Relaxed structures from a DFT study of interstitial C at the basal ⟨a⟩ edge dislocation in Co (P63/mmc)

They can include metastable forms and reference structures, such as a clean host or a free molecule. Learned potentials proposed many of the starting structures, and made any amorphous part.

The defect in the dipole's cell (CCo744, net moment 1232.1 μB), relaxed in RPBE with the first 496 atoms held:
745
Lattice="39.1538 0 0 0.0682 24.4975 2.1788 0 0 8.7151" pbc="T T T"
Co 9.427 5.296 0.511
Co 12.111 5.293 0.528
Co 4.012 5.225 0.642
Co 6.728 5.303 0.561
Co 14.832 5.261 0.603
Co 19.924 0.987 0.742
Co 38.115 0.956 0.746
Co 1.569 1.085 0.725
Co 17.309 1.12 0.718
Co 4.181 1.202 0.7
Co 14.694 1.227 0.691
Co 6.795 1.272 0.68
Co 9.428 1.291 0.673
Co 12.07 1.279 0.676
Co 25.227 4.828 0.71
Co 27.77 4.785 0.712
Co 30.311 4.782 0.713
Co 32.853 4.818 0.712
Co 22.678 4.904 0.705
Co 35.397 4.888 0.71
Co 20.113 5.01 0.694
Co 37.952 4.985 0.704
Co 1.378 5.101 0.686
Co 17.511 5.135 0.667
Co 5.88 9.446 0.857
Co 10.704 9.447 0.927
Co 8.297 9.457 0.914
Co 13.114 9.45 0.887
Co 8.098 3.301 1.234
Co 10.758 3.294 1.22
Co 2.815 3.167 1.345
Co 16.056 3.208 1.316
Co 5.452 3.277 1.287
Co 13.414 3.287 1.257
Co 23.881 2.838 1.432
Co 34.178 2.823 1.438
Co 21.295 2.939 1.408
Co 36.756 2.914 1.421
Co 0.197 3.033 1.391
Co 18.688 3.068 1.37
Co 26.546 6.84 1.409
Co 29.05 6.818 1.407
Co 31.555 6.834 1.409
Co 24.046 6.899 1.417
Co 34.058 6.886 1.416
Co 21.556 6.989 1.432
Co 36.555 6.968 1.428
Co 39.034 7.077 1.449
Co 21.711 11.099 1.433
Co 36.426 11.074 1.426
Co 19.091 7.109 1.463
Co 2.326 7.209 1.496
Co 16.668 7.256 1.538
Co 19.27 11.233 1.478
Co 38.873 11.199 1.466
Co 2.159 11.333 1.507
Co 16.831 11.371 1.524
Co 38.774 15.333 1.453
Co 19.377 15.364 1.459
Co 2.073 15.455 1.482
Co 4.541 15.55 1.504
Co 16.923 15.485 1.489
Co 7.018 15.61 1.521
Co 9.498 15.634 1.53
Co 11.977 15.621 1.527
Co 14.454 15.571 1.511
Co 4.726 7.351 1.606
Co 4.603 11.448 1.552
Co 7.053 11.51 1.598
Co 9.497 11.519 1.625
Co 11.937 11.513 1.614
Co 14.385 11.471 1.573
Co 7.105 7.394 1.748
Co 14.284 7.38 1.679
Co 9.499 7.357 1.81
Co 11.901 7.366 1.789
Co 8.084 5.301 2.708
Co 10.768 5.293 2.689
Co 13.466 5.29 2.739
Co 2.685 5.163 2.847
Co 16.184 5.202 2.819
Co 5.364 5.279 2.782
Co 24.104 8.946 2.848
Co 34.017 8.931 2.846
Co 21.228 0.921 2.93
Co 36.815 0.895 2.934
Co 0.264 1.021 2.915
Co 2.875 1.147 2.892
Co 18.617 1.054 2.909
Co 5.487 1.244 2.867
Co 16.001 1.18 2.883
Co 8.109 1.286 2.854
Co 10.75 1.288 2.852
Co 13.384 1.26 2.861
Co 26.499 4.802 2.89
Co 29.041 4.779 2.891
Co 31.582 4.795 2.891
Co 34.124 4.849 2.89
Co 23.953 4.862 2.887
Co 36.673 4.933 2.886
Co 0.084 5.042 2.875
Co 21.398 4.954 2.88
Co 18.818 5.07 2.862
Co 21.639 9.041 2.872
Co 36.488 9.019 2.867
Co 38.945 9.135 2.894
Co 19.189 9.169 2.905
Co 2.234 9.27 2.934
Co 19.297 13.301 2.887
Co 38.848 13.268 2.879
Co 2.138 13.397 2.919
Co 16.854 13.429 2.932
Co 2 17.507 2.923
Co 17 17.535 2.927
Co 4.494 17.596 2.936
Co 14.507 17.618 2.94
Co 6.996 17.656 2.944
Co 9.501 17.681 2.947
Co 12.005 17.668 2.946
Co 1.774 21.559 2.94
Co 17.234 21.588 2.938
Co 4.356 21.657 2.92
Co 6.929 21.723 2.91
Co 12.077 21.736 2.91
Co 14.652 21.68 2.919
Co 9.502 21.751 2.907
Co 16.754 9.315 2.956
Co 4.665 9.403 2.997
Co 14.325 9.43 3.032
Co 4.591 13.5 2.958
Co 14.402 13.522 2.971
Co 7.047 13.562 2.987
Co 9.499 13.581 2.998
Co 11.949 13.57 2.994
Co 9.501 9.449 3.107
Co 7.091 9.462 3.068
Co 11.908 9.45 3.091
Co 6.774 3.299 3.437
Co 9.428 3.297 3.399
Co 12.088 3.293 3.412
Co 1.503 3.099 3.549
Co 17.375 3.14 3.523
Co 4.133 3.23 3.496
Co 14.736 3.26 3.465
Co 22.59 2.884 3.6
Co 35.466 2.864 3.609
Co 19.995 3.001 3.57
Co 38.051 2.971 3.586
Co 27.798 6.824 3.586
Co 30.302 6.821 3.586
Co 22.799 6.94 3.602
Co 25.295 6.865 3.591
Co 32.807 6.855 3.591
Co 35.308 6.923 3.6
Co 20.319 7.046 3.622
Co 37.798 7.02 3.615
Co 1.109 7.141 3.646
Co 37.65 11.134 3.625
Co 20.49 11.164 3.634
Co 0.845 15.397 3.647
Co 3.142 19.59 3.646
Co 15.861 19.616 3.647
Co 5.689 19.667 3.643
Co 8.231 19.712 3.642
Co 10.772 19.718 3.642
Co 13.314 19.685 3.644
Co 0.411 23.512 3.613
Co 18.601 23.545 3.607
Co 3.012 23.633 3.595
Co 5.606 23.722 3.579
Co 13.402 23.739 3.573
Co 15.998 23.662 3.589
Co 8.2 23.768 3.565
Co 10.802 23.773 3.561
Co 17.873 7.18 3.671
Co 3.531 7.281 3.721
Co 0.939 11.266 3.665
Co 18.051 11.304 3.68
Co 3.38 11.396 3.708
Co 15.61 11.429 3.727
Co 18.152 15.428 3.654
Co 3.305 15.506 3.672
Co 15.69 15.533 3.68
Co 5.779 15.585 3.692
Co 8.258 15.627 3.706
Co 10.738 15.632 3.709
Co 13.216 15.601 3.699
Co 0.583 19.487 3.654
Co 18.421 19.517 3.656
Co 15.473 7.331 3.782
Co 5.828 11.487 3.755
Co 8.277 11.519 3.794
Co 10.717 11.517 3.803
Co 13.16 11.499 3.775
Co 5.916 7.396 3.861
Co 13.095 7.382 3.925
Co 8.299 7.373 3.97
Co 10.701 7.354 3.988
Co 6.728 5.302 4.919
Co 9.427 5.296 4.868
Co 12.111 5.294 4.886
Co 14.694 1.227 5.049
Co 6.795 1.272 5.037
Co 9.428 1.291 5.031
Co 12.07 1.279 5.034
Co 1.378 5.101 5.043
Co 17.511 5.135 5.024
Co 4.011 5.226 4.999
Co 14.831 5.261 4.96
Co 25.342 8.911 5.017
Co 32.779 8.901 5.016
Co 22.87 8.989 5.038
Co 35.254 8.971 5.035
Co 19.924 0.987 5.099
Co 38.115 0.956 5.104
Co 1.569 1.085 5.083
Co 17.309 1.12 5.075
Co 4.181 1.202 5.058
Co 25.227 4.828 5.067
Co 27.77 4.785 5.07
Co 30.311 4.782 5.07
Co 32.853 4.818 5.07
Co 22.678 4.904 5.063
Co 35.397 4.888 5.068
Co 20.113 5.01 5.052
Co 37.952 4.985 5.061
Co 20.412 9.102 5.065
Co 37.719 9.074 5.058
Co 1.014 9.201 5.09
Co 17.97 9.241 5.106
Co 3.45 9.34 5.14
Co 0.915 13.334 5.078
Co 18.077 13.368 5.088
Co 3.363 13.453 5.117
Co 15.628 13.481 5.131
Co 0.76 17.452 5.092
Co 18.241 17.482 5.096
Co 3.245 17.555 5.109
Co 5.744 17.63 5.119
Co 13.257 17.647 5.123
Co 15.755 17.58 5.113
Co 8.248 17.673 5.125
Co 10.753 17.679 5.126
Co 0.477 21.499 5.134
Co 18.531 21.53 5.132
Co 3.067 21.612 5.108
Co 15.941 21.639 5.106
Co 5.642 21.695 5.093
Co 8.215 21.742 5.087
Co 10.789 21.749 5.087
Co 13.364 21.713 5.092
Co 5.88 9.446 5.214
Co 15.539 9.382 5.171
Co 13.114 9.45 5.245
Co 5.819 13.536 5.153
Co 8.274 13.576 5.174
Co 10.724 13.579 5.176
Co 13.175 13.552 5.164
Co 10.704 9.447 5.285
Co 8.297 9.457 5.272
Co 5.452 3.278 5.645
Co 8.099 3.301 5.591
Co 10.759 3.294 5.577
Co 13.414 3.287 5.615
Co 0.197 3.033 5.748
Co 18.688 3.068 5.727
Co 2.815 3.167 5.703
Co 16.056 3.208 5.674
Co 6.902 23.75 5.75
Co 9.5 23.775 5.739
Co 12.103 23.761 5.744
Co 23.881 2.838 5.789
Co 34.178 2.823 5.795
Co 21.295 2.939 5.766
Co 36.756 2.914 5.778
Co 26.546 6.84 5.767
Co 29.05 6.818 5.765
Co 31.555 6.834 5.767
Co 24.046 6.899 5.774
Co 34.058 6.886 5.774
Co 21.556 6.989 5.789
Co 36.555 6.968 5.786
Co 19.091 7.109 5.82
Co 39.034 7.077 5.806
Co 21.711 11.099 5.791
Co 36.426 11.074 5.784
Co 19.27 11.233 5.835
Co 38.873 11.199 5.823
Co 38.774 15.333 5.81
Co 19.377 15.364 5.816
Co 2.073 15.455 5.839
Co 16.923 15.485 5.847
Co 1.865 19.542 5.828
Co 4.416 19.633 5.823
Co 17.138 19.57 5.829
Co 6.96 19.694 5.821
Co 9.501 19.72 5.82
Co 12.043 19.706 5.822
Co 14.587 19.655 5.824
Co 38.261 23.447 5.803
Co 19.906 23.478 5.797
Co 1.712 23.575 5.783
Co 17.298 23.608 5.777
Co 4.309 23.683 5.766
Co 14.7 23.706 5.76
Co 2.326 7.209 5.854
Co 16.668 7.256 5.895
Co 2.159 11.333 5.865
Co 4.603 11.448 5.91
Co 16.831 11.371 5.882
Co 14.385 11.471 5.93
Co 4.541 15.55 5.861
Co 7.018 15.61 5.879
Co 9.498 15.634 5.888
Co 11.977 15.621 5.884
Co 14.454 15.571 5.869
Co 4.726 7.352 5.964
Co 14.284 7.38 6.036
Co 7.053 11.51 5.956
Co 9.497 11.519 5.982
Co 11.937 11.513 5.972
Co 7.105 7.393 6.106
Co 11.901 7.366 6.147
Co 9.498 7.357 6.167
Co 10.768 5.293 7.047
Co 5.364 5.28 7.14
Co 8.084 5.301 7.065
Co 13.467 5.29 7.097
Co 2.875 1.147 7.249
Co 5.487 1.244 7.225
Co 16.001 1.18 7.24
Co 8.109 1.286 7.211
Co 10.75 1.288 7.21
Co 13.385 1.26 7.218
Co 26.499 4.802 7.247
Co 29.041 4.779 7.249
Co 31.582 4.795 7.249
Co 34.124 4.849 7.248
Co 23.953 4.862 7.244
Co 36.673 4.933 7.244
Co 0.084 5.042 7.233
Co 21.398 4.954 7.237
Co 18.818 5.07 7.22
Co 2.685 5.163 7.205
Co 16.184 5.202 7.176
Co 24.104 8.946 7.205
Co 34.017 8.931 7.204
Co 21.639 9.041 7.229
Co 36.488 9.019 7.225
Co 19.297 13.3 7.245
Co 38.848 13.268 7.237
Co 21.228 0.921 7.288
Co 36.815 0.895 7.292
Co 0.264 1.021 7.273
Co 18.617 1.054 7.266
Co 38.945 9.135 7.252
Co 19.189 9.169 7.262
Co 2.234 9.27 7.291
Co 16.754 9.314 7.314
Co 2.138 13.397 7.276
Co 16.854 13.429 7.289
Co 4.591 13.5 7.315
Co 14.402 13.522 7.328
Co 7.047 13.562 7.345
Co 2 17.507 7.28
Co 17.001 17.535 7.285
Co 4.494 17.596 7.293
Co 14.507 17.618 7.297
Co 6.996 17.656 7.302
Co 9.501 17.681 7.305
Co 12.005 17.668 7.304
Co 1.774 21.558 7.298
Co 17.234 21.588 7.296
Co 4.356 21.658 7.278
Co 6.929 21.723 7.268
Co 12.077 21.736 7.267
Co 14.652 21.68 7.276
Co 9.502 21.751 7.265
Co 4.665 9.403 7.354
Co 14.325 9.43 7.389
Co 7.091 9.461 7.426
Co 11.908 9.45 7.449
Co 9.499 13.581 7.356
Co 11.949 13.57 7.351
Co 9.501 9.449 7.464
Co 6.773 3.299 7.794
Co 9.428 3.296 7.756
Co 12.088 3.293 7.769
Co 14.736 3.26 7.823
Co 19.995 3.001 7.927
Co 38.051 2.971 7.944
Co 1.503 3.099 7.906
Co 17.375 3.14 7.881
Co 4.133 3.23 7.853
Co 27.798 6.824 7.944
Co 30.302 6.821 7.944
Co 25.295 6.865 7.948
Co 32.807 6.855 7.948
Co 5.605 23.722 7.937
Co 13.402 23.739 7.93
Co 15.998 23.662 7.947
Co 8.2 23.768 7.922
Co 10.802 23.773 7.919
Co 22.59 2.884 7.958
Co 35.466 2.864 7.967
Co 22.799 6.94 7.959
Co 35.308 6.923 7.958
Co 20.319 7.046 7.98
Co 37.798 7.02 7.973
Co 1.109 7.141 8.003
Co 17.873 7.18 8.028
Co 37.65 11.134 7.982
Co 20.49 11.164 7.992
Co 0.939 11.266 8.022
Co 18.051 11.304 8.037
Co 0.845 15.397 8.005
Co 18.152 15.428 8.011
Co 3.305 15.506 8.03
Co 15.69 15.532 8.037
Co 5.779 15.585 8.049
Co 0.583 19.487 8.012
Co 18.421 19.517 8.013
Co 3.142 19.59 8.003
Co 15.861 19.616 8.005
Co 5.689 19.667 8
Co 8.231 19.712 7.999
Co 10.772 19.718 8
Co 13.314 19.685 8.001
Co 0.411 23.512 7.971
Co 18.601 23.545 7.965
Co 3.012 23.633 7.953
Co 3.531 7.281 8.078
Co 15.473 7.33 8.139
Co 3.38 11.396 8.066
Co 15.61 11.429 8.085
Co 5.828 11.487 8.112
Co 13.16 11.5 8.132
Co 8.258 15.627 8.063
Co 10.738 15.632 8.067
Co 13.216 15.601 8.056
Co 5.916 7.397 8.218
Co 8.276 11.519 8.152
Co 10.717 11.517 8.16
Co 8.298 7.372 8.327
Co 10.701 7.354 8.346
Co 13.095 7.382 8.282
Co 25.342 8.911 9.374
Co 32.779 8.901 9.373
Co 22.87 8.989 9.395
Co 35.254 8.971 9.392
Co 20.412 9.102 9.423
Co 37.719 9.074 9.416
Co 1.014 9.201 9.448
Co 0.915 13.334 9.435
Co 18.077 13.368 9.446
Co 0.76 17.452 9.449
Co 5.642 21.695 9.45
Co 8.215 21.742 9.444
Co 10.789 21.749 9.444
Co 13.364 21.713 9.449
Co 17.97 9.241 9.464
Co 3.45 9.34 9.498
Co 15.539 9.382 9.529
Co 3.363 13.453 9.475
Co 5.819 13.536 9.511
Co 15.628 13.481 9.489
Co 8.274 13.576 9.531
Co 10.724 13.579 9.534
Co 13.175 13.551 9.521
Co 18.241 17.482 9.453
Co 3.245 17.555 9.466
Co 5.744 17.63 9.477
Co 13.257 17.647 9.48
Co 15.755 17.58 9.471
Co 8.248 17.673 9.482
Co 10.753 17.679 9.484
Co 0.477 21.499 9.492
Co 18.531 21.53 9.49
Co 3.066 21.612 9.465
Co 15.941 21.639 9.463
Co 1.712 23.575 10.14
Co 17.298 23.608 10.134
Co 4.309 23.683 10.124
Co 6.902 23.75 10.108
Co 14.7 23.706 10.117
Co 9.5 23.776 10.097
Co 12.103 23.761 10.102
Co 1.865 19.542 10.185
Co 4.416 19.632 10.18
Co 17.138 19.57 10.187
Co 6.96 19.694 10.178
Co 9.501 19.72 10.178
Co 12.043 19.706 10.179
Co 14.587 19.655 10.181
Co 38.261 23.447 10.16
Co 19.906 23.478 10.154
Co 27.724 0.731 0.79
Co 30.328 0.727 0.791
Co 25.123 0.778 0.775
Co 32.927 0.766 0.777
Co 35.518 0.843 0.762
Co 22.527 0.865 0.759
Co 24.243 15.085 1.347
Co 33.906 15.068 1.343
Co 29.031 2.748 1.446
Co 26.457 2.774 1.442
Co 31.605 2.767 1.444
Co 26.614 10.932 1.365
Co 29.065 10.91 1.353
Co 31.517 10.924 1.363
Co 24.16 10.995 1.394
Co 33.973 10.98 1.39
Co 21.814 15.221 1.415
Co 36.336 15.195 1.41
Co 29.078 17.122 2.515
Co 26.675 17.133 2.583
Co 31.481 17.125 2.582
Co 26.622 12.982 2.748
Co 29.07 12.964 2.728
Co 31.518 12.974 2.747
Co 24.296 17.13 2.721
Co 33.86 17.112 2.718
Co 26.579 8.883 2.831
Co 29.059 8.861 2.824
Co 31.539 8.876 2.83
Co 24.178 13.048 2.795
Co 33.963 13.031 2.793
Co 36.408 13.134 2.837
Co 21.735 13.16 2.842
Co 21.905 17.282 2.843
Co 36.25 17.256 2.839
Co 23.826 0.818 2.947
Co 34.222 0.801 2.949
Co 19.472 17.421 2.901
Co 38.683 17.391 2.898
Co 29.026 0.721 2.971
Co 31.629 0.743 2.963
Co 26.422 0.751 2.961
Co 22.454 21.327 3.018
Co 35.71 21.303 3.019
Co 38.331 21.435 2.972
Co 19.832 21.465 2.971
Co 25.081 21.232 3.067
Co 27.743 21.209 3.125
Co 30.424 21.205 3.125
Co 33.085 21.218 3.068
Co 27.875 15.025 3.416
Co 30.274 15.022 3.416
Co 27.84 10.916 3.536
Co 30.29 10.912 3.535
Co 32.686 15.048 3.487
Co 25.463 15.061 3.49
Co 25.169 2.803 3.617
Co 27.744 2.756 3.624
Co 30.319 2.752 3.625
Co 32.892 2.791 3.622
Co 32.744 10.946 3.553
Co 22.935 11.042 3.591
Co 25.388 10.958 3.556
Co 35.2 11.022 3.586
Co 23.029 15.147 3.562
Co 35.121 15.125 3.558
Co 20.598 15.294 3.618
Co 37.553 15.264 3.613
Co 21.211 23.412 3.629
Co 36.958 23.384 3.635
Co 34.508 19.243 3.731
Co 23.649 19.263 3.73
Co 21.004 19.397 3.677
Co 37.154 19.369 3.677
Co 26.441 23.233 3.67
Co 29.088 23.209 3.674
Co 31.734 23.224 3.672
Co 23.824 23.3 3.656
Co 34.349 23.282 3.66
Co 26.327 19.228 3.781
Co 29.08 19.242 3.798
Co 31.831 19.218 3.781
Co 30.333 17.048 4.716
Co 27.822 17.051 4.716
Co 25.472 17.136 4.828
Co 32.684 17.124 4.825
Co 25.4 13.007 4.948
Co 27.846 12.973 4.911
Co 30.294 12.97 4.91
Co 32.741 12.995 4.946
Co 27.819 8.869 5.005
Co 30.299 8.866 5.005
Co 22.954 13.097 4.998
Co 35.188 13.076 4.994
Co 20.516 13.229 5.043
Co 37.628 13.199 5.037
Co 23.095 17.203 4.969
Co 35.061 17.181 4.966
Co 27.725 0.731 5.148
Co 30.326 0.727 5.149
Co 25.126 0.778 5.135
Co 32.924 0.765 5.137
Co 35.517 0.842 5.121
Co 22.528 0.864 5.118
Co 37.464 17.325 5.054
Co 20.692 17.354 5.057
Co 34.394 21.247 5.224
Co 23.771 21.267 5.224
Co 21.14 21.396 5.171
Co 37.023 21.368 5.172
Co 26.402 21.231 5.265
Co 29.084 21.237 5.319
Co 31.765 21.222 5.266
C 29.079 18.273 5.421
Co 26.661 15.033 5.636
Co 29.074 15.01 5.603
Co 31.488 15.026 5.634
Co 26.614 10.932 5.723
Co 29.065 10.917 5.713
Co 31.517 10.924 5.722
Co 33.973 10.979 5.747
Co 24.244 15.092 5.701
Co 33.905 15.074 5.697
Co 29.032 2.749 5.804
Co 26.457 2.774 5.8
Co 31.605 2.767 5.802
Co 24.16 10.994 5.75
Co 21.813 15.22 5.774
Co 36.337 15.193 5.769
Co 38.451 19.429 5.842
Co 19.707 19.459 5.843
Co 25.127 23.264 5.848
Co 35.653 23.327 5.826
Co 22.518 23.35 5.821
Co 22.313 19.331 5.878
Co 35.845 19.306 5.878
Co 27.758 23.218 5.855
Co 30.418 23.213 5.856
Co 33.047 23.25 5.851
Co 24.999 19.229 5.954
Co 27.595 19.243 6.035
Co 30.565 19.239 6.035
Co 33.159 19.215 5.955
Co 29.078 17.102 6.942
Co 26.646 17.093 6.964
Co 31.51 17.085 6.962
Co 26.627 12.985 7.108
Co 29.07 12.97 7.093
Co 31.513 12.977 7.106
Co 33.965 13.028 7.148
Co 24.284 17.139 7.078
Co 33.872 17.121 7.075
Co 26.579 8.884 7.188
Co 29.059 8.862 7.182
Co 31.539 8.877 7.188
Co 24.176 13.045 7.151
Co 36.409 13.134 7.195
Co 21.735 13.16 7.2
Co 21.899 17.281 7.202
Co 36.257 17.255 7.199
Co 26.424 0.749 7.321
Co 29.026 0.723 7.329
Co 31.627 0.74 7.322
Co 23.826 0.815 7.304
Co 34.222 0.798 7.306
Co 19.471 17.421 7.26
Co 38.684 17.391 7.256
Co 38.331 21.435 7.33
Co 19.832 21.466 7.328
Co 25.099 21.222 7.434
Co 33.067 21.208 7.435
Co 22.455 21.327 7.375
Co 35.709 21.303 7.376
Co 27.748 21.203 7.491
Co 30.419 21.199 7.492
Co 25.451 15.045 7.845
Co 27.867 15.036 7.791
Co 30.282 15.033 7.791
Co 32.697 15.033 7.843
Co 27.839 10.917 7.894
Co 30.291 10.914 7.893
Co 32.745 10.947 7.911
Co 22.935 11.041 7.949
Co 25.387 10.959 7.913
Co 35.2 11.021 7.944
Co 23.027 15.149 7.92
Co 35.123 15.127 7.916
Co 25.169 2.802 7.974
Co 27.744 2.756 7.981
Co 30.318 2.752 7.982
Co 32.892 2.791 7.978
Co 20.596 15.293 7.977
Co 37.555 15.264 7.971
Co 21.004 19.398 8.036
Co 37.154 19.37 8.035
Co 26.445 23.228 8.03
Co 29.088 23.209 8.033
Co 31.73 23.219 8.031
Co 23.825 23.295 8.013
Co 34.347 23.276 8.016
Co 21.212 23.412 7.987
Co 36.957 23.384 7.992
Co 34.506 19.248 8.088
Co 23.651 19.268 8.088
Co 26.372 19.195 8.188
Co 29.08 19.213 8.237
Co 31.786 19.186 8.189
Co 27.87 17.133 9.091
Co 30.285 17.129 9.09
Co 25.479 17.102 9.184
Co 32.676 17.09 9.181
Co 25.403 13.006 9.307
Co 27.848 12.971 9.274
Co 30.292 12.967 9.274
Co 32.738 12.994 9.305
Co 23.104 17.208 9.328
Co 35.052 17.185 9.324
Co 27.819 8.867 9.362
Co 30.299 8.864 9.362
Co 22.955 13.096 9.355
Co 35.187 13.075 9.351
Co 20.517 13.23 9.401
Co 37.628 13.199 9.395
Co 37.461 17.326 9.413
Co 20.694 17.355 9.416
Co 21.14 21.397 9.529
Co 37.023 21.369 9.53
Co 26.418 21.203 9.645
Co 31.749 21.194 9.645
Co 34.394 21.246 9.58
Co 23.772 21.266 9.58
Co 29.084 21.203 9.679
Co 29.074 15.04 9.949
Co 26.666 15.045 9.99
Co 31.483 15.037 9.988
Co 22.316 19.333 10.235
Co 35.841 19.308 10.235
Co 38.451 19.429 10.2
Co 19.707 19.459 10.201
Co 27.764 23.215 10.21
Co 30.412 23.211 10.211
Co 33.041 23.244 10.202
Co 22.519 23.349 10.179
Co 25.133 23.258 10.199
Co 35.652 23.326 10.183
Co 24.998 19.214 10.304
Co 33.16 19.199 10.304
Co 27.73 19.203 10.369
Co 30.429 19.199 10.369
